Relaxed point defects in PdPtIn2 (Fm-3m)

Each is one defect in a periodic cell, named by the atoms that it adds and removes. Nearby atoms may have rearranged, and its site needn't be the most stable one. Unless it was free, the lattice is the bulk crystal's, which may come from another functional.

One interstitial H atom (HIn16Pd8Pt8), relaxed in r2SCAN with the lattice free:
33
Lattice="6.3251 0 -6.7012 -6.3251 -6.7012 0 -6.3251 0 -6.7012" pbc="T T T"
In -4.741 -4.986 -11.694
In -1.612 -1.681 -11.728
Pt -3.142 -3.351 -10.059
Pd -0.026 -3.351 -10.059
Pt 0.017 0 -10.118
Pd -3.164 0 -10.014
In -7.868 -5.016 -8.393
In -4.748 -5.019 -8.391
In -1.612 -5.021 -8.389
In -4.741 -1.715 -8.423
In -1.543 -1.685 -8.393
In 1.578 -1.683 -8.391
Pd -9.489 -3.396 -6.708
Pt 0.017 -3.41 -6.708
Pt -6.308 -3.291 -6.708
Pd -3.164 -3.306 -6.708
H -4.678 0 -6.708
Pt -2.997 0 -6.708
Pd 0.053 0 -6.708
Pt 3.083 0 -6.708
Pd 6.131 0 -6.708
In -7.868 -5.016 -5.023
In -4.748 -5.019 -5.025
In -1.612 -5.021 -5.027
In -4.741 -1.715 -4.993
In -1.543 -1.685 -5.023
In 1.578 -1.683 -5.025
Pt -3.142 -3.351 -3.357
Pd -0.026 -3.351 -3.357
Pd -3.164 0 -3.402
Pt 0.017 0 -3.298
In -4.741 -4.986 -1.722
In -1.612 -1.681 -1.687
